Relaxed surfaces of BaSO4 (P6222)

Miller indices refer to the conventional cell with roughly a = 7.5 Å, c = 6.9 Å. A slab's termination, or an adsorbate's site, needn't be the most stable one. Unless it was free, the lattice is the bulk crystal's, which may come from another functional.

A (10-10) slab (6 Ba, 24 O and 6 S atoms), relaxed in r2SCAN with the first 16 atoms held:
36
Lattice="6.8463 0 0 0 7.6895 0 0 0 27.7871" pbc="T T F"
O 4.828 0.769 11.76
O 2.018 6.921 11.76
Ba 2.282 1.922 12.073
S 5.705 1.922 12.073
S 1.141 5.767 12.073
Ba 4.564 5.767 12.073
O 4.828 3.076 12.385
O 2.018 4.613 12.385
O 6.582 1.616 13.228
O 0.264 6.073 13.228
O 2.546 0.847 14.559
O 4.3 6.842 14.559
Ba 0 0 15.402
S 3.423 0 15.402
O 4.3 0.847 16.245
O 2.546 6.842 16.245
O 4.385 3.082 7.94
O 2.461 4.608 7.94
Ba 0 3.845 8.839
S 3.423 3.845 8.755
O 2.606 2.932 9.622
O 4.241 4.757 9.622
O 6.586 2.23 10.914
O 0.261 5.46 10.914
O 0.385 1.651 17.517
O 6.461 6.039 17.517
O 2.066 3.088 18.555
O 4.78 4.602 18.555
Ba 4.639 1.911 18.681
Ba 2.207 5.778 18.681
S 1.175 1.907 18.757
S 5.671 5.783 18.757
O 2.082 0.755 19.029
O 4.764 6.934 19.029
O 0.237 2.124 19.859
O 6.609 5.565 19.859

A (11-20) slab (9 Ba, 36 O and 9 S atoms), relaxed in r2SCAN:
54
Lattice="6.8463 0 0 0 13.3186 0 0 0 29.6415" pbc="T T F"
O 4.484 3.095 7.963
O 2.551 4.391 8.744
Ba 0.096 3.265 9.138
S 3.52 3.326 9.051
O 2.714 2.09 9.33
O 6.781 0.851 10.124
O 4.95 12.555 10.123
O 4.331 3.668 10.267
Ba 2.499 0.039 11.001
S 5.873 0.003 10.957
O 0.326 3.637 11.744
O 6.772 12.428 11.742
O 4.423 9.565 11.835
O 5.078 0.861 11.879
O 2.589 11.074 12.416
O 2.074 2.164 12.598
S 1.197 3.32 12.907
Ba 4.617 3.351 12.891
S 3.469 9.958 12.871
Ba 0.013 10.042 12.964
O 2.068 4.475 13.213
O 2.556 8.841 13.234
O 4.837 5.845 13.968
O 6.589 7.536 13.982
O 0.312 3.009 14.051
O 4.246 10.4 14.07
Ba 2.282 6.671 14.821
S 5.705 6.69 14.821
O 4.253 3.009 15.591
O 0.318 10.4 15.571
O 6.574 5.845 15.673
O 4.822 7.536 15.66
O 2.496 4.475 16.428
O 2.008 8.841 16.407
S 3.367 3.32 16.735
Ba 4.551 10.042 16.678
Ba 6.793 3.351 16.75
S 1.095 9.958 16.77
O 2.49 2.164 17.043
O 1.975 11.074 17.225
O 6.332 0.861 17.762
O 0.141 9.565 17.806
O 4.238 3.637 17.897
O 4.638 12.428 17.9
Ba 2.066 0.039 18.641
S 5.537 0.003 18.685
O 0.234 3.668 19.374
O 4.63 0.851 19.518
O 6.46 12.555 19.519
O 1.851 2.09 20.312
Ba 4.468 3.265 20.503
S 1.044 3.326 20.59
O 2.014 4.391 20.898
O 0.081 3.095 21.679

A (21-30) slab (15 Ba, 60 O and 15 S atoms), relaxed in r2SCAN with the first 45 atoms held:
90
Lattice="6.8463 0 0 0 20.3445 0 0 0 30.4501" pbc="T T F"
O 4.828 1.714 12.164
O 6.582 0.059 12.482
O 4.3 11.424 12.565
O 2.018 3.167 12.667
S 1.141 4.36 12.749
Ba 4.564 4.36 12.749
O 2.018 5.552 12.832
O 4.3 17.64 12.934
O 6.582 8.66 13.016
O 4.828 7.005 13.335
O 2.546 19.241 13.489
O 0.264 4.271 13.941
Ba 2.282 7.992 14.008
S 5.705 7.992 14.008
Ba 0 18.165 14.008
S 3.423 18.165 14.008
O 0.264 11.714 14.074
O 2.546 17.088 14.527
O 4.828 8.98 14.681
O 6.582 7.325 14.999
O 4.3 18.69 15.082
O 2.018 10.433 15.184
S 1.141 11.625 15.266
Ba 4.564 11.625 15.266
O 2.018 12.818 15.349
O 4.3 4.561 15.451
O 6.582 15.926 15.533
O 4.828 14.271 15.852
O 2.546 6.163 16.006
Ba 0 5.086 16.525
S 3.423 5.086 16.525
O 0.264 11.537 16.458
Ba 2.282 15.258 16.525
S 5.705 15.258 16.525
O 0.264 18.98 16.591
O 2.546 4.01 17.044
O 4.828 16.246 17.198
O 6.582 14.591 17.516
O 4.3 5.611 17.599
O 2.018 17.699 17.701
S 1.141 18.891 17.783
Ba 4.564 18.891 17.783
O 2.018 20.084 17.866
O 4.3 11.827 17.968
O 6.582 2.847 18.05
O 4.383 3.186 7.957
O 2.459 4.622 8.47
S 3.422 3.631 8.98
Ba 6.844 3.597 9.061
O 0.137 17.497 9.12
O 2.606 2.479 9.49
O 4.24 4.2 10.103
O 2.062 16.334 10.104
S 1.102 17.443 10.232
Ba 4.526 17.499 10.302
O 1.919 18.7 10.298
O 4.43 10.355 10.448
O 6.572 1.393 10.496
O 4.827 20.075 10.825
O 2.52 11.822 10.927
Ba 2.278 0.725 11.472
S 5.702 0.725 11.498
S 3.473 10.834 11.46
O 0.288 17.309 11.486
O 0.26 4.447 11.554
Ba 0.043 10.846 11.564
O 2.644 9.706 12.003
O 4.873 1.141 18.481
O 2.533 13.436 18.495
Ba 2.274 2.203 19
Ba 6.814 12.346 19.012
O 0.261 18.804 18.953
S 5.758 2.174 19.101
O 0.485 5.944 19.054
S 3.458 12.412 19.053
O 2.574 11.351 19.634
O 4.839 3.166 19.729
O 6.674 1.59 20.079
O 4.352 12.98 20.06
O 2.185 4.607 20.191
Ba 4.75 5.804 20.245
S 1.28 5.783 20.304
O 2.18 6.967 20.482
O 6.591 10.193 20.532
O 4.999 8.37 20.885
O 0.354 5.641 21.425
Ba 2.373 9.42 21.41
S 5.795 9.447 21.568
O 4.819 10.33 22.222
O 6.773 8.874 22.504
